Relaxed point defects in Zr6Pd16Al7 (Fm-3m)

Each is one defect in a periodic cell, named by the atoms that it adds and removes. Nearby atoms may have rearranged, and its site needn't be the most stable one. Unless it was free, the lattice is the bulk crystal's, which may come from another functional.

One interstitial C atom (Al14CPd32Zr12), relaxed in LDA with the lattice free:
59
Lattice="-6.067 0 6.067 6.067 0 6.067 0 12.1417 0" pbc="T T T"
Zr 0.002 0.001 2.33
Al 0.002 3.02 3.022
Al 0.002 9.124 3.022
Zr 0.002 6.072 3.584
Pd -1.963 4.102 4.095
Pd 1.968 4.102 4.095
Pd -1.963 8.042 4.095
Pd 1.968 8.042 4.095
Pd -1.424 1.431 4.634
Pd 1.429 1.431 4.634
Pd -1.424 10.713 4.634
Pd 1.429 10.713 4.634
Zr -3.728 0.001 6.06
Al 0.002 0.001 6.06
Zr 3.733 0.001 6.06
Al -3.035 3.02 6.06
Al 3.04 3.02 6.06
Zr 0.002 3.603 6.06
Zr -2.474 6.072 6.06
Zr 2.479 6.072 6.06
Zr 0.002 8.541 6.06
Al -3.035 9.124 6.06
Al 3.04 9.124 6.06
Pd -1.424 1.431 7.486
Pd 1.429 1.431 7.486
Pd -4.635 4.643 7.49
Pd 4.639 4.643 7.49
Pd -4.635 7.5 7.49
Pd 4.639 7.5 7.49
Pd -1.424 10.713 7.486
Pd 1.429 10.713 7.486
Pd -1.963 4.102 8.026
Pd 1.968 4.102 8.026
Pd -1.963 8.042 8.026
Pd 1.968 8.042 8.026
Pd -4.068 1.996 8.057
Pd 4.073 1.996 8.057
Pd -4.068 10.147 8.057
Pd 4.073 10.147 8.057
Zr 0.002 6.072 8.537
Al -3.031 0.001 9.094
Al 3.036 0.001 9.094
Al 0.002 3.02 9.098
Al -3.031 6.072 9.094
Al 3.036 6.072 9.094
Al 0.002 9.124 9.098
Zr 0.002 0.001 9.79
Pd -1.994 1.996 10.131
Pd 1.999 1.996 10.131
Pd -1.994 10.147 10.131
Pd 1.999 10.147 10.131
Pd -1.428 4.643 10.697
Pd 1.432 4.643 10.697
Pd -1.428 7.5 10.697
Pd 1.432 7.5 10.697
C 0.002 0.001 12.127
Zr 0.002 2.34 12.127
Al 0.002 6.072 12.127
Zr 0.002 9.803 12.127
